Relaxed structures from a DFT study of interstitial H in amorphous In-Ga-Zn oxide (In:Ga:Zn = 1:3:6)

They can include metastable forms and reference structures, such as a clean host or a free molecule. Learned potentials proposed many of the starting structures, and made any amorphous part.

A periodic cell (Ga21HIn7O84Zn42, charge -1), relaxed in HSE06:
155
Lattice="12.4841 0 0 0 12.4841 0 0 0 12.4841" pbc="T T T"
Ga 3.596 7.53 0.049
O 6.937 2.979 0.124
Zn 1.241 5.007 0.116
H 6.393 0.033 0.175
O 0.505 10.88 0.31
Zn 11.329 3.853 0.601
Zn 6.227 4.694 0.577
Zn 2.307 11.607 0.637
O 9.733 2.692 0.836
O 1.601 0.909 0.975
O 2.448 6.26 1.019
O 11.381 0.442 1.263
In 10.712 6.976 1.332
O 8.277 0.175 1.374
O 9.196 5.513 1.366
O 4.655 1.439 1.495
Zn 6.645 1.624 1.542
O 0.198 8.167 1.465
O 6.256 10.144 1.469
Zn 3.771 3.136 1.571
O 4.49 7.623 1.664
Ga 9.799 1.123 1.839
O 0.477 4.079 1.769
O 5.177 4.551 2.189
Ga 0.498 0.227 2.334
O 10.16 8.768 2.254
Zn 3.836 5.922 2.434
Zn 1.112 6.678 2.391
Ga 5.685 8.721 2.436
Zn 7.319 11.367 2.603
Zn 8.845 4.168 2.685
O 2.322 11.686 2.676
Zn 3.946 0.22 2.847
O 7.225 7.886 2.885
O 7.53 2.585 2.99
In 12.069 9.195 3.145
Ga 1.166 3.255 3.216
O 11.791 6.512 3.209
O 2.994 3.217 3.432
Ga 8.762 8.816 3.392
O 12.11 11.299 3.431
O 5.806 12.217 3.382
O 0.424 1.622 3.578
O 9.798 0.824 3.673
O 10.488 3.694 3.678
Zn 6.195 3.843 3.768
O 2.589 6.542 3.841
O 8.561 10.579 3.832
O 4.9 9.162 4.028
Ga 11.508 5.068 4.242
O 7.766 4.887 4.342
Zn 1.611 11.062 4.308
Zn 10.29 11.417 4.338
Zn 11.19 2.026 4.385
Zn 7.252 6.68 4.396
O 1.452 9.112 4.372
Zn 8.239 1.652 4.512
Zn 3.197 8.362 4.456
O 0.714 4.397 4.699
O 8.885 7.657 4.821
O 3.846 0.761 4.892
Ga 3.647 2.616 5.071
O 11.342 8.923 5.087
Ga 5.484 12.414 5.135
O 5.383 3.142 5.383
Ga 1.844 5.779 5.365
Ga 10.43 7.497 5.708
O 7.096 0.587 5.815
O 10.691 5.618 5.858
In 5.794 9.179 5.888
Zn 8.849 4.699 5.968
O 8.672 2.756 6.149
O 6.413 7.129 6.132
Zn 0.537 8.824 6.132
O 1.417 11.541 6.07
O 11.341 1.698 6.246
O 0.688 6.84 6.327
O 5.053 11.099 6.346
O 10.227 11.353 6.325
O 2.399 2.449 6.428
O 3.273 5.204 6.354
O 3.915 8.214 6.386
Zn 2.533 0.431 6.662
Zn 6.716 2.45 6.652
Zn 12.142 11.874 6.827
Zn 4.694 6.409 6.87
O 7.525 9.674 6.949
Zn 0.467 2.378 7.002
In 8.205 11.675 7.015
Ga 9.918 2.045 7.356
Zn 12.043 5.752 7.458
O 9.97 7.888 7.451
In 7.93 7.48 7.602
Zn 10.324 9.764 7.63
Zn 2.636 4.001 7.704
O 12.284 9.887 7.682
O 8.411 5.387 7.804
O 0.669 4.1 7.921
Zn 3.221 8.956 7.934
O 0.559 0.68 8.041
O 3.879 0.527 8.073
O 9.135 0.653 8.222
Ga 4.974 11.546 8.162
O 6.718 2.7 8.511
O 10.483 3.216 8.638
O 5.362 5.979 8.644
O 6.724 11.837 8.655
Zn 5.695 4.18 8.815
O 1.76 8.163 8.802
O 4.285 10.089 9.012
Ga 9.474 4.681 9.106
O 3.766 3.481 9.206
O 11.121 5.699 9.261
Ga 0.529 9.452 9.293
O 9.45 10.41 9.299
O 7.239 8.168 9.404
Zn 7.447 10.08 9.443
Ga 3.707 1.631 9.542
Zn 6.935 1.124 9.625
Ga 0.898 0.104 9.718
In 12.323 3.979 9.826
Zn 9.963 12.327 9.768
O 1.546 10.868 9.891
Zn 2.125 6.996 10.242
O 2.119 1.295 10.407
In 5.774 7.119 10.389
O 5.163 1.217 10.505
O 1.42 5.25 10.546
O 11.727 0.045 10.558
O 11.932 8.753 10.629
Zn 3.224 10.086 10.68
Zn 3.289 4.495 10.835
Zn 11.304 6.833 10.845
O 8.994 4.325 10.857
O 8.468 1.05 10.992
Zn 9.908 9.367 10.987
O 3.894 6.343 11.061
O 7.152 10.686 11.301
O 12.269 2.993 11.552
O 2.305 8.539 11.617
O 4.961 8.69 11.587
Ga 8.573 2.791 11.826
O 6.699 5.987 11.823
O 9.731 7.596 11.786
Zn 8.58 6.019 12.043
O 9.855 11.119 11.961
Zn 1.448 2.172 12.093
Ga 8.173 11.999 12.103
Zn 4.87 0.591 12.235
O 3.981 11.235 12.162
Zn 0.568 9.032 12.306
Ga 5.641 10.247 12.252
Ga 11.546 11.851 12.266
O 2.853 3.547 12.434
O 11.787 5.753 12.428

A periodic cell (Ga21HIn7O84Zn42, charge +1), relaxed in r2SCAN:
155
Lattice="12.4841 0 0 0 12.4841 0 0 0 12.4841" pbc="T T T"
O 6.898 3.053 0.018
Zn 1.117 5.168 0.15
Ga 3.604 7.503 0.064
O 0.443 10.857 0.354
Zn 11.347 3.733 0.511
Zn 6.242 4.79 0.565
O 9.659 2.761 0.817
Zn 2.265 11.438 0.802
O 2.483 6.17 1.053
O 11.231 0.507 1.167
O 1.628 0.81 1.163
O 8.07 0.248 1.269
In 10.707 6.974 1.329
O 9.104 5.605 1.372
O 0.232 8.154 1.417
O 6.247 10.184 1.432
Zn 6.678 1.814 1.47
O 0.633 3.789 1.516
O 4.828 1.296 1.558
Zn 3.906 3.084 1.679
O 4.525 7.559 1.667
Ga 9.65 1.196 1.815
O 5.249 4.532 2.201
O 10.192 8.799 2.228
Ga 0.245 0.346 2.303
Zn 1.203 6.804 2.44
Ga 5.739 8.684 2.353
Zn 3.878 5.871 2.488
Zn 7.396 11.337 2.53
Zn 8.873 4.245 2.67
O 2.758 11.226 2.664
Zn 3.949 0.172 2.833
O 7.277 7.906 2.872
O 7.58 2.601 2.981
O 11.857 6.479 3.141
In 12.101 9.244 3.083
Ga 1.188 3.269 3.167
O 3.025 3.26 3.424
Ga 8.819 8.831 3.401
O 12.133 11.37 3.368
O 9.771 0.84 3.63
O 0.368 1.677 3.584
O 10.522 3.735 3.63
O 5.726 11.693 3.592
H 5.322 10.767 3.651
Zn 6.252 3.879 3.81
O 2.654 6.603 3.841
O 8.614 10.618 3.789
O 4.963 9.24 3.962
Zn 1.694 11.143 4.201
O 7.817 4.913 4.346
Ga 11.527 5.107 4.259
O 1.45 9.158 4.332
Zn 10.324 11.436 4.341
Zn 11.141 2.081 4.401
Zn 7.281 6.705 4.39
Zn 3.218 8.472 4.392
Zn 8.262 1.71 4.541
O 0.758 4.433 4.627
O 3.932 0.849 4.749
O 8.915 7.673 4.832
O 11.342 8.982 5.038
Ga 3.671 2.676 5.087
Ga 1.882 5.816 5.349
Ga 5.434 12.457 5.277
O 5.418 3.192 5.41
Ga 10.468 7.548 5.728
O 7.077 0.633 5.786
O 10.724 5.654 5.872
In 5.795 9.179 5.892
O 1.361 11.685 5.922
Zn 8.869 4.765 5.987
O 6.432 7.133 6.125
Zn 0.554 8.888 6.077
O 8.683 2.805 6.153
O 11.363 1.689 6.25
O 3.302 5.181 6.323
O 0.706 6.885 6.282
O 3.907 8.217 6.327
O 10.242 11.393 6.318
O 2.428 2.454 6.434
O 4.982 11.084 6.393
Zn 6.73 2.515 6.699
Zn 2.437 0.45 6.785
Zn 4.719 6.396 6.822
Zn 12.134 11.963 6.775
O 7.551 9.683 6.888
Zn 0.487 2.43 6.97
In 8.195 11.683 6.995
Ga 9.927 2.078 7.351
Zn 12.117 5.813 7.471
O 10.017 7.943 7.479
In 7.954 7.546 7.617
Zn 10.363 9.822 7.634
O 12.335 9.921 7.637
Zn 2.695 4.012 7.726
O 8.438 5.44 7.811
O 0.723 4.133 7.912
Zn 3.238 8.859 7.938
O 3.882 0.533 8.069
O 0.638 0.707 8.053
O 9.102 0.691 8.191
Ga 4.932 11.513 8.219
O 6.707 2.719 8.564
O 10.511 3.221 8.645
O 5.354 6.022 8.627
O 6.708 11.845 8.628
Zn 5.697 4.224 8.847
O 1.768 8.075 8.815
O 4.266 10.028 9.037
Ga 9.527 4.723 9.086
O 3.776 3.479 9.249
Ga 0.556 9.415 9.247
O 11.203 5.696 9.252
O 9.43 10.463 9.304
O 7.248 8.265 9.433
Zn 7.411 10.168 9.52
Zn 6.903 1.111 9.646
Ga 3.728 1.629 9.557
Ga 0.933 0.09 9.747
Zn 10.015 12.382 9.659
In 12.375 3.921 9.82
O 1.546 10.833 9.892
Zn 2.161 6.907 10.247
In 5.752 7.178 10.371
O 2.184 1.203 10.521
O 11.719 12.471 10.524
O 5.159 1.1 10.551
O 11.93 8.745 10.582
O 1.488 5.142 10.669
Zn 3.195 10.083 10.71
O 9.037 4.389 10.839
Zn 11.3 6.826 10.821
Zn 9.935 9.341 10.907
O 8.497 1.088 10.968
Zn 3.349 4.388 11.007
O 3.916 6.283 11.108
O 6.968 11.003 11.313
O 12.291 2.838 11.504
O 2.297 8.487 11.625
O 4.932 8.741 11.614
Ga 8.556 2.856 11.752
O 6.708 6.052 11.794
O 9.757 7.609 11.762
Zn 8.582 6.066 12.012
O 9.844 11.023 12.017
Ga 8.295 12.015 12.026
Zn 4.272 0.95 12.204
Zn 0.549 9.03 12.248
O 3.909 11.351 12.162
Ga 11.514 11.818 12.236
Zn 1.453 2.163 12.267
Ga 5.519 10.359 12.252
O 3.301 3 12.351
O 11.712 5.681 12.412

A periodic cell (Ga21HIn7O84Zn42, charge +1), relaxed in HSE06:
155
Lattice="12.4841 0 0 0 12.4841 0 0 0 12.4841" pbc="T T T"
O 6.907 3.055 0.014
Ga 3.608 7.51 0.061
Zn 1.115 5.171 0.155
O 0.443 10.861 0.334
Zn 11.351 3.735 0.509
Zn 6.239 4.782 0.56
O 9.668 2.745 0.801
Zn 2.259 11.437 0.814
O 2.478 6.185 1.05
O 11.223 0.494 1.169
O 1.608 0.804 1.153
O 8.071 0.251 1.262
In 10.723 6.965 1.332
O 9.127 5.601 1.38
O 0.237 8.168 1.429
O 6.231 10.182 1.431
Zn 6.685 1.823 1.468
O 0.632 3.792 1.521
O 4.835 1.292 1.555
Zn 3.904 3.073 1.676
O 4.513 7.579 1.669
Ga 9.649 1.194 1.809
O 5.235 4.531 2.196
O 10.202 8.779 2.217
Ga 0.236 0.344 2.298
Ga 5.732 8.69 2.359
Zn 3.877 5.885 2.472
Zn 1.218 6.826 2.452
Zn 7.393 11.332 2.512
Zn 8.873 4.265 2.701
O 2.757 11.244 2.669
Zn 3.971 0.164 2.844
O 7.267 7.907 2.862
O 7.576 2.612 2.983
O 11.868 6.474 3.131
In 12.093 9.241 3.085
Ga 1.186 3.263 3.163
O 3.017 3.229 3.422
Ga 8.817 8.821 3.367
O 12.132 11.36 3.356
O 9.769 0.848 3.622
O 0.357 1.678 3.569
O 10.522 3.748 3.648
O 5.737 11.678 3.603
O 8.627 10.605 3.744
H 5.34 10.757 3.665
Zn 6.244 3.879 3.811
O 2.668 6.601 3.851
O 4.978 9.238 3.978
Zn 1.681 11.123 4.198
Ga 11.54 5.115 4.256
O 1.451 9.143 4.324
Zn 10.311 11.439 4.333
Zn 11.142 2.084 4.4
O 7.797 4.926 4.354
Zn 7.278 6.723 4.402
Zn 3.227 8.466 4.413
Zn 8.264 1.716 4.538
O 0.767 4.438 4.614
O 3.953 0.835 4.756
O 8.918 7.677 4.798
O 11.347 8.959 5.029
Ga 3.671 2.654 5.08
Ga 1.895 5.806 5.348
Ga 5.449 12.446 5.282
O 5.408 3.181 5.405
Ga 10.446 7.549 5.718
O 7.088 0.621 5.785
O 10.726 5.664 5.86
In 5.803 9.188 5.904
O 1.374 11.674 5.922
Zn 8.869 4.764 5.987
O 6.44 7.154 6.141
Zn 0.547 8.85 6.067
O 11.354 1.71 6.249
O 8.678 2.806 6.155
O 3.307 5.192 6.338
O 0.721 6.862 6.288
O 3.925 8.233 6.348
O 10.238 11.387 6.312
O 2.426 2.447 6.423
O 4.996 11.086 6.405
Zn 6.73 2.507 6.694
Zn 2.438 0.445 6.786
Zn 4.721 6.412 6.849
Zn 12.149 11.924 6.777
O 7.553 9.701 6.885
Zn 0.483 2.411 6.987
In 8.2 11.69 7.005
Ga 9.927 2.084 7.351
Zn 12.112 5.786 7.457
O 9.987 7.945 7.458
In 7.943 7.545 7.633
Zn 10.355 9.816 7.629
O 12.328 9.897 7.636
Zn 2.686 4.001 7.712
O 8.448 5.451 7.812
O 0.717 4.117 7.924
O 0.635 0.688 8.049
Zn 3.253 8.89 7.953
O 3.881 0.535 8.075
O 9.121 0.686 8.181
Ga 4.942 11.528 8.224
O 6.687 2.716 8.554
O 10.507 3.231 8.639
O 5.363 6.022 8.647
O 6.713 11.853 8.631
O 1.786 8.088 8.817
Zn 5.671 4.214 8.86
Ga 9.525 4.724 9.088
O 4.269 10.059 9.051
O 3.762 3.474 9.248
Ga 0.556 9.406 9.243
O 11.199 5.694 9.251
O 9.43 10.458 9.305
O 7.221 8.269 9.422
Zn 7.413 10.171 9.522
Ga 3.72 1.628 9.559
Ga 0.925 0.087 9.745
Zn 6.889 1.121 9.651
Zn 10.012 12.375 9.662
In 12.371 3.945 9.823
O 1.531 10.832 9.88
Zn 2.175 6.92 10.252
In 5.761 7.17 10.386
O 11.718 0 10.527
O 2.178 1.195 10.511
O 5.146 1.111 10.555
O 11.939 8.739 10.581
O 1.481 5.16 10.668
Zn 3.181 10.103 10.71
O 9.026 4.388 10.832
Zn 11.294 6.827 10.822
Zn 9.948 9.346 10.92
O 8.487 1.091 10.968
Zn 3.327 4.391 11
O 3.922 6.283 11.115
O 6.97 10.999 11.323
O 12.299 2.862 11.493
O 2.306 8.496 11.629
O 4.943 8.73 11.614
Ga 8.562 2.857 11.75
O 6.712 6.064 11.812
O 9.759 7.611 11.763
Zn 8.587 6.069 12.03
O 9.844 11.04 12.006
Ga 8.292 12.021 12.022
Zn 4.267 0.939 12.207
Ga 5.518 10.347 12.247
O 3.912 11.342 12.166
Ga 11.516 11.824 12.232
Zn 1.45 2.158 12.256
O 3.29 3.006 12.35
Zn 0.556 9.03 12.253
O 11.713 5.689 12.414

A periodic cell (Ga21HIn7O84Zn42, charge +1), relaxed in r2SCAN:
155
Lattice="12.4841 0 0 0 12.4841 0 0 0 12.4841" pbc="T T T"
O 6.893 2.943 0.11
Zn 1.118 5.195 0.135
Ga 3.594 7.537 0.065
O 0.482 10.899 0.418
Zn 11.367 3.713 0.533
Zn 6.293 4.712 0.585
Zn 2.313 11.423 0.664
O 9.706 2.702 0.818
O 1.582 0.931 0.906
O 2.488 6.19 1.039
O 11.334 0.456 1.235
O 8.12 0.227 1.282
In 10.673 6.943 1.335
O 9.072 5.565 1.375
O 0.204 8.146 1.436
H 2.299 1.261 1.463
O 4.684 1.329 1.513
O 0.646 3.824 1.517
O 6.184 10.248 1.482
Zn 6.621 1.682 1.61
Zn 3.932 3.185 1.636
O 4.478 7.652 1.678
Ga 9.716 1.139 1.822
O 5.255 4.571 2.223
O 10.147 8.76 2.244
Ga 0.37 0.147 2.362
Zn 1.192 6.779 2.434
Ga 5.651 8.791 2.444
Zn 3.906 5.938 2.472
Zn 7.343 11.366 2.622
O 2.291 11.747 2.642
Zn 8.868 4.197 2.682
Zn 4.033 0.076 2.909
O 7.183 7.954 2.921
O 7.581 2.602 3
In 12.041 9.149 3.147
Ga 1.174 3.255 3.159
O 11.843 6.477 3.156
O 3.016 3.16 3.385
Ga 8.764 8.821 3.407
O 5.884 12.269 3.434
O 0.422 1.608 3.513
O 12.083 11.272 3.453
O 9.777 0.81 3.642
O 10.561 3.702 3.582
Zn 6.251 3.86 3.828
O 2.634 6.556 3.838
O 8.579 10.594 3.84
O 4.842 9.274 4.014
Zn 11.184 2.033 4.347
Ga 11.515 5.085 4.258
O 1.442 9.112 4.332
Zn 1.621 11.058 4.296
O 7.809 4.907 4.353
Zn 7.245 6.688 4.382
Zn 10.291 11.413 4.375
Zn 8.242 1.653 4.538
Zn 3.196 8.384 4.471
O 0.749 4.4 4.621
O 8.9 7.631 4.806
O 3.846 0.731 4.886
Ga 3.661 2.599 5.058
O 11.343 8.918 5.109
Ga 5.513 12.443 5.194
O 5.406 3.103 5.384
Ga 1.88 5.765 5.355
Ga 10.415 7.508 5.753
O 7.122 0.615 5.859
O 10.708 5.618 5.874
In 5.794 9.182 5.861
Zn 8.838 4.744 6.003
O 8.683 2.793 6.137
O 6.413 7.125 6.122
Zn 0.553 8.831 6.127
O 1.41 11.543 6.053
O 11.363 1.697 6.206
O 3.318 5.165 6.317
O 0.723 6.841 6.301
O 10.251 11.35 6.35
O 2.41 2.44 6.414
O 3.905 8.201 6.37
O 5.063 11.097 6.359
Zn 2.549 0.415 6.635
Zn 6.737 2.47 6.695
Zn 4.708 6.396 6.844
Zn 12.147 11.882 6.833
O 7.544 9.647 6.917
Zn 0.49 2.38 6.973
In 8.211 11.65 7.018
Ga 9.937 2.063 7.32
Zn 12.084 5.778 7.457
O 9.97 7.898 7.501
In 7.903 7.52 7.641
Zn 2.688 3.99 7.7
Zn 10.338 9.771 7.663
O 12.305 9.879 7.685
O 8.394 5.412 7.827
O 0.716 4.116 7.891
Zn 3.227 8.899 7.945
O 3.908 0.534 8.025
O 0.549 0.692 8.056
O 9.123 0.686 8.197
Ga 4.974 11.529 8.177
O 6.741 2.72 8.556
O 10.498 3.221 8.619
O 5.392 6.033 8.634
O 6.737 11.827 8.648
Zn 5.76 4.24 8.822
O 1.764 8.108 8.831
O 4.282 10.061 9.013
Ga 9.483 4.686 9.1
O 3.812 3.498 9.208
O 11.158 5.695 9.251
Ga 0.548 9.429 9.295
O 9.441 10.456 9.335
Ga 3.762 1.645 9.484
O 7.272 8.251 9.482
Zn 7.42 10.154 9.535
Zn 6.977 1.104 9.612
Ga 0.935 0.094 9.719
Zn 10.04 12.385 9.664
In 12.337 3.942 9.78
O 1.549 10.845 9.937
Zn 2.135 6.933 10.252
O 2.195 1.25 10.42
In 5.763 7.173 10.393
O 5.191 1.099 10.476
O 1.474 5.155 10.65
O 11.931 8.745 10.634
O 11.739 12.467 10.551
Zn 3.237 10.074 10.681
Zn 11.28 6.818 10.827
O 8.996 4.335 10.854
Zn 3.382 4.455 10.926
Zn 9.925 9.328 10.934
O 8.52 1.056 10.975
O 3.897 6.339 11.085
O 6.996 10.981 11.339
O 12.249 2.857 11.46
O 2.289 8.536 11.646
O 4.93 8.761 11.598
Ga 8.545 2.802 11.804
O 6.683 5.989 11.797
O 9.733 7.586 11.773
Zn 1.513 2.345 11.989
Zn 8.565 6.03 12.005
O 9.875 11.003 12.055
Ga 8.321 11.995 12.055
Zn 4.441 1.005 12.151
O 3.944 11.364 12.157
O 3.318 3.1 12.301
Zn 0.539 9.045 12.295
Ga 5.552 10.345 12.27
Ga 11.527 11.822 12.256
O 11.702 5.675 12.418

A periodic cell (Ga21HIn7O84Zn42, charge +1), relaxed in HSE06:
155
Lattice="12.4841 0 0 0 12.4841 0 0 0 12.4841" pbc="T T T"
O 6.907 2.959 0.1
Zn 1.123 5.191 0.139
Ga 3.597 7.541 0.059
O 0.481 10.896 0.401
Zn 11.372 3.716 0.528
Zn 6.291 4.714 0.583
Zn 2.304 11.413 0.694
O 9.719 2.682 0.8
O 1.571 0.922 0.913
O 2.487 6.201 1.036
O 11.327 0.436 1.243
O 8.12 0.233 1.273
In 10.693 6.931 1.336
O 9.102 5.558 1.379
H 2.271 1.262 1.477
O 4.699 1.328 1.504
O 0.644 3.823 1.521
O 0.221 8.161 1.45
O 6.176 10.236 1.479
Zn 6.636 1.704 1.593
Zn 3.929 3.174 1.626
O 4.46 7.677 1.679
Ga 9.716 1.135 1.816
O 5.24 4.57 2.216
O 10.165 8.74 2.225
Ga 0.36 0.145 2.369
Zn 1.212 6.801 2.445
Ga 5.657 8.784 2.447
Zn 3.908 5.954 2.456
Zn 7.334 11.369 2.605
Zn 8.868 4.221 2.713
O 2.289 11.762 2.653
Zn 4.037 0.098 2.916
O 7.187 7.935 2.889
O 7.574 2.615 3.003
O 11.857 6.474 3.146
In 12.038 9.146 3.146
Ga 1.173 3.249 3.155
O 3.008 3.125 3.379
Ga 8.764 8.81 3.357
O 12.082 11.259 3.447
O 5.878 12.244 3.443
O 0.41 1.61 3.504
O 9.775 0.819 3.635
O 10.562 3.718 3.596
Zn 6.244 3.866 3.828
O 2.652 6.556 3.848
O 8.593 10.579 3.782
O 4.875 9.241 4.034
Zn 11.181 2.042 4.346
Ga 11.53 5.095 4.254
O 1.45 9.101 4.33
Zn 1.605 11.042 4.295
O 7.791 4.922 4.362
Zn 7.246 6.711 4.394
Zn 10.276 11.411 4.366
Zn 8.244 1.661 4.534
Zn 3.209 8.383 4.49
O 0.76 4.407 4.606
O 8.903 7.647 4.77
O 3.865 0.729 4.894
Ga 3.661 2.589 5.053
O 11.352 8.895 5.095
Ga 5.523 12.431 5.196
O 5.396 3.102 5.38
Ga 1.896 5.757 5.352
Ga 10.393 7.512 5.739
O 7.13 0.604 5.854
O 10.708 5.632 5.859
In 5.803 9.19 5.882
Zn 8.836 4.745 6.005
O 1.419 11.55 6.048
O 8.676 2.795 6.141
O 6.426 7.146 6.141
Zn 0.546 8.792 6.117
O 11.355 1.731 6.204
O 3.325 5.175 6.329
O 0.738 6.816 6.305
O 10.245 11.345 6.342
O 2.408 2.436 6.405
O 3.923 8.216 6.391
O 5.069 11.099 6.369
Zn 2.568 0.413 6.624
Zn 6.733 2.461 6.688
Zn 12.16 11.848 6.838
Zn 4.714 6.412 6.868
O 7.546 9.671 6.922
Zn 0.488 2.359 6.993
In 8.217 11.663 7.029
Ga 9.937 2.074 7.32
Zn 12.08 5.75 7.439
O 9.945 7.902 7.478
Zn 2.68 3.984 7.688
In 7.898 7.522 7.656
Zn 10.331 9.768 7.657
O 12.302 9.855 7.68
O 8.407 5.424 7.83
O 0.711 4.1 7.903
O 3.905 0.535 8.036
Zn 3.243 8.927 7.957
O 0.525 0.675 8.063
O 9.147 0.683 8.187
Ga 4.981 11.543 8.181
O 6.711 2.712 8.547
O 10.495 3.233 8.616
O 5.396 6.028 8.654
O 6.74 11.838 8.651
Zn 5.727 4.225 8.835
O 1.784 8.12 8.832
O 4.285 10.091 9.027
Ga 9.485 4.692 9.101
O 3.79 3.491 9.211
O 11.157 5.696 9.248
Ga 0.548 9.418 9.289
O 9.441 10.452 9.337
Ga 3.75 1.643 9.492
O 7.245 8.254 9.469
Zn 7.422 10.158 9.534
Zn 6.955 1.114 9.625
Ga 0.923 0.088 9.721
Zn 10.038 12.38 9.668
In 12.335 3.966 9.783
O 1.534 10.842 9.925
Zn 2.151 6.945 10.254
O 2.19 1.231 10.422
In 5.772 7.163 10.404
O 5.173 1.11 10.489
O 1.466 5.176 10.646
O 11.941 8.739 10.63
O 11.737 12.475 10.562
Zn 3.224 10.088 10.681
O 8.989 4.337 10.848
Zn 11.28 6.817 10.828
Zn 3.358 4.459 10.924
Zn 9.937 9.332 10.946
O 8.507 1.059 10.975
O 3.904 6.339 11.09
O 6.993 10.979 11.347
O 12.259 2.882 11.447
O 2.299 8.543 11.647
O 4.938 8.748 11.594
Ga 8.556 2.805 11.801
O 6.689 6.011 11.818
O 9.738 7.585 11.771
Zn 1.505 2.324 11.986
Zn 8.572 6.034 12.023
O 9.871 11.015 12.048
Ga 8.316 12 12.05
Zn 4.42 0.945 12.157
O 3.939 11.344 12.176
O 3.284 3.12 12.306
Zn 0.545 9.04 12.296
Ga 5.554 10.324 12.27
Ga 11.526 11.821 12.258
O 11.711 5.686 12.421

A periodic cell (Ga21HIn7O84Zn42, charge +1), relaxed in r2SCAN:
155
Lattice="12.4841 0 0 0 12.4841 0 0 0 12.4841" pbc="T T T"
O 6.867 2.98 0.052
Ga 3.611 7.527 0.092
Zn 1.09 5.219 0.199
O 0.394 10.848 0.431
Zn 11.349 3.706 0.496
Zn 6.192 4.71 0.571
Zn 2.231 11.549 0.712
O 9.649 2.782 0.818
O 1.531 0.847 1.087
O 2.453 6.234 1.085
O 11.17 0.51 1.176
O 8.071 0.254 1.278
In 10.685 6.95 1.338
O 0.119 8.115 1.333
O 9.043 5.643 1.423
O 4.771 1.259 1.496
O 0.628 3.789 1.527
Zn 6.627 1.754 1.562
O 6.052 10.346 1.555
Zn 3.852 3.013 1.693
O 4.488 7.621 1.722
Ga 9.598 1.234 1.84
O 10.135 8.849 2.127
O 5.193 4.493 2.215
Ga 0.197 0.425 2.274
Zn 3.873 5.881 2.476
Zn 1.215 6.95 2.498
Ga 5.625 8.811 2.465
O 2.718 11.268 2.601
Zn 7.349 11.397 2.633
Zn 8.837 4.255 2.697
Zn 4.258 12.309 2.725
O 7.191 8.026 2.931
In 12.02 9.376 2.895
H 2.224 9.62 2.878
O 7.605 2.62 2.984
O 11.859 6.499 3.14
Ga 1.174 3.275 3.183
Ga 8.791 8.876 3.333
O 2.998 3.138 3.44
O 12.182 11.437 3.399
O 1.7 9.083 3.526
O 5.987 12.354 3.541
O 0.334 1.689 3.614
O 10.509 3.759 3.63
O 9.746 0.862 3.655
Zn 6.212 3.844 3.829
O 8.643 10.64 3.793
O 2.664 6.536 3.892
O 4.862 9.274 4.063
Ga 11.536 5.117 4.24
Zn 1.702 11.293 4.182
Zn 11.089 2.117 4.436
O 7.751 4.923 4.38
Zn 7.329 6.742 4.377
Zn 10.307 11.506 4.362
Zn 8.145 1.628 4.55
Zn 3.257 8.312 4.519
O 0.755 4.433 4.654
O 9.05 7.657 4.681
O 3.72 0.577 4.946
O 11.622 8.959 4.943
Ga 3.616 2.453 5.062
O 5.374 2.974 5.346
Ga 5.449 12.443 5.259
Ga 1.88 5.79 5.404
Ga 10.582 7.597 5.619
O 7.08 0.624 5.926
O 10.764 5.682 5.858
In 5.827 9.182 5.892
Zn 8.888 4.763 5.974
O 1.395 11.132 5.997
O 8.68 2.805 6.138
O 6.464 7.141 6.13
Zn 0.59 9.045 6.233
O 11.353 1.666 6.265
O 0.755 6.99 6.284
O 10.25 11.334 6.317
O 2.396 2.378 6.446
O 3.307 5.204 6.389
O 3.908 8.202 6.391
O 5.083 11.068 6.422
Zn 2.455 0.242 6.693
Zn 6.719 2.492 6.713
Zn 12.114 11.833 6.825
Zn 4.751 6.393 6.862
O 7.611 9.645 6.886
Zn 0.489 2.392 6.96
In 8.191 11.659 7.037
Ga 9.906 2.076 7.35
Zn 12.107 5.856 7.449
O 10.054 7.93 7.367
In 7.99 7.53 7.623
Zn 2.69 3.958 7.7
Zn 10.273 9.787 7.706
O 8.457 5.436 7.806
O 12.225 9.946 7.783
O 0.718 0.564 7.928
O 0.709 4.134 7.884
Zn 3.233 8.858 7.991
O 3.838 0.45 8.062
O 9.124 0.669 8.201
Ga 4.966 11.498 8.239
O 6.734 2.731 8.574
O 10.504 3.211 8.649
O 5.377 6.017 8.659
O 6.731 11.808 8.691
O 1.735 8.092 8.841
Zn 5.699 4.215 8.875
Ga 9.518 4.705 9.098
O 4.293 10.009 9.06
O 3.778 3.47 9.235
O 11.19 5.706 9.243
Ga 0.53 9.416 9.333
O 7.268 8.237 9.448
O 9.4 10.445 9.352
Ga 3.702 1.613 9.492
Zn 6.923 1.111 9.636
Zn 7.394 10.136 9.591
Ga 0.934 0.074 9.693
Zn 9.992 12.37 9.699
In 12.377 3.952 9.807
O 1.542 10.83 9.945
Zn 2.154 6.922 10.274
O 2.13 1.256 10.43
In 5.762 7.17 10.402
O 5.143 1.076 10.471
O 11.735 12.465 10.503
O 11.896 8.725 10.629
O 1.474 5.162 10.698
Zn 3.218 10.091 10.716
O 9 4.375 10.845
Zn 11.261 6.802 10.841
O 8.494 1.075 10.972
Zn 3.335 4.402 10.99
Zn 9.908 9.328 10.969
O 3.903 6.303 11.126
O 6.976 10.962 11.388
O 12.269 2.836 11.47
O 2.31 8.518 11.639
O 4.96 8.74 11.661
Ga 8.525 2.843 11.771
O 6.666 5.987 11.813
O 9.71 7.579 11.765
Zn 8.539 6.039 12.044
O 9.851 11.043 12.005
Zn 4.338 1.018 12.146
O 3.889 11.376 12.138
Ga 8.29 12.02 12.059
Zn 1.454 2.205 12.198
Zn 0.555 9.042 12.239
Ga 11.514 11.845 12.233
O 3.3 3.011 12.329
Ga 5.493 10.377 12.302
O 11.672 5.642 12.412
